Relaxed surfaces of SbGe2O6 (P-31m)

Miller indices refer to the conventional cell with roughly a = 4.9 Å, c = 4.5 Å. A slab's termination, or an adsorbate's site, needn't be the most stable one. Unless it was free, the lattice is the bulk crystal's, which may come from another functional.

A (10-12) slab (12 Ge, 36 O and 6 Sb atoms), relaxed in r2SCAN+rVV10 with the first 20 atoms held:
54
Lattice="4.923 0 0 0 9.6618 0 0 0 26.1148" pbc="T T F"
O 0.699 5.313 10.956
O 1.762 0.586 11.15
Ge 2.462 2.322 11.387
O 3.343 3.966 11.673
O 4.042 8.901 11.867
Sb 2.462 5.899 12.055
O 0.881 2.898 12.243
O 1.58 7.832 12.437
Ge 2.462 9.476 12.723
O 3.161 1.551 12.96
O 4.224 6.485 13.154
Ge 0 8.221 13.392
O 0.881 0.204 13.678
O 1.58 5.138 13.872
Sb 0 2.136 14.06
O 3.343 8.797 14.248
O 4.042 4.069 14.442
Ge 0 5.713 14.728
O 0.699 7.45 14.965
O 1.762 2.722 15.159
O 2.016 8.461 7.211
O 3.054 1.823 7.481
Ge 2.308 0.352 7.948
O 3.963 6.69 7.946
Sb 2.548 3.724 8.09
O 1.478 5.841 8.467
O 0.738 0.819 8.589
Ge 2.459 7.353 8.592
O 4.246 4.231 9.119
O 3.273 9.147 9.241
Ge 4.875 6.178 9.386
O 1.652 3.039 9.848
O 0.837 7.877 9.761
Sb 0.017 9.65 10.152
O 3.295 6.632 10.339
O 4.078 1.854 10.482
Ge 0.018 3.59 10.716
Ge 2.444 4.445 15.398
O 3.306 6.181 15.633
O 4.09 1.403 15.776
Sb 2.445 8.047 15.963
O 0.809 4.996 16.266
O 1.624 0.159 16.354
Ge 2.51 1.857 16.729
O 4.111 8.55 16.874
O 3.139 3.804 16.996
Ge 0.002 0.683 17.522
O 1.724 7.217 17.526
O 0.983 2.195 17.648
Sb 4.836 4.312 18.025
O 3.421 1.345 18.168
Ge 0.154 7.683 18.167
O 4.33 6.213 18.634
O 0.445 9.236 18.904

A (0001) slab (12 Ge, 36 O and 6 Sb atoms), relaxed in r2SCAN+rVV10 with the first 20 atoms held:
54
Lattice="4.923 0 0 0 8.5269 0 0 0 27.9097" pbc="T T F"
Sb 0 0 11.683
Sb 2.462 4.263 11.683
O 1.762 0 12.929
O 4.042 1.526 12.929
O 1.58 2.737 12.929
O 4.224 4.263 12.929
O 1.58 5.79 12.929
O 4.042 7.001 12.929
Ge 2.462 1.421 13.955
Ge 0 2.842 13.955
Ge 0 5.685 13.955
Ge 2.462 7.106 13.955
O 3.161 0 14.981
O 0.881 1.526 14.981
O 3.343 2.737 14.981
O 0.699 4.263 14.981
O 3.343 5.79 14.981
O 0.881 7.001 14.981
Sb 0 0 16.226
Sb 2.462 4.263 16.226
Sb 0.065 0 7.525
O 4.275 4.263 8.449
O 4.02 1.453 8.501
O 1.508 2.537 8.471
O 1.508 5.99 8.471
O 4.02 7.074 8.501
O 1.785 0 8.552
Ge 0.015 2.907 9.37
Ge 0.015 5.62 9.37
Ge 2.429 1.469 9.553
Ge 2.429 7.058 9.553
O 3.359 2.754 10.53
O 0.771 4.263 10.54
O 3.359 5.773 10.53
O 3.209 0 10.581
O 0.827 1.445 10.618
O 0.827 7.082 10.618
O 1.634 2.818 17.292
O 4.176 4.263 17.328
O 1.634 5.709 17.292
O 1.691 0 17.37
O 4.026 1.51 17.379
O 4.026 7.017 17.379
Ge 0.032 2.795 18.357
Ge 0.032 5.732 18.357
Ge 2.446 1.356 18.54
Ge 2.446 7.171 18.54
O 0.953 1.726 19.438
O 3.365 2.811 19.409
O 0.677 4.263 19.357
O 3.365 5.716 19.409
O 0.953 6.801 19.438
O 3.11 0 19.461
Sb 2.397 4.263 20.385
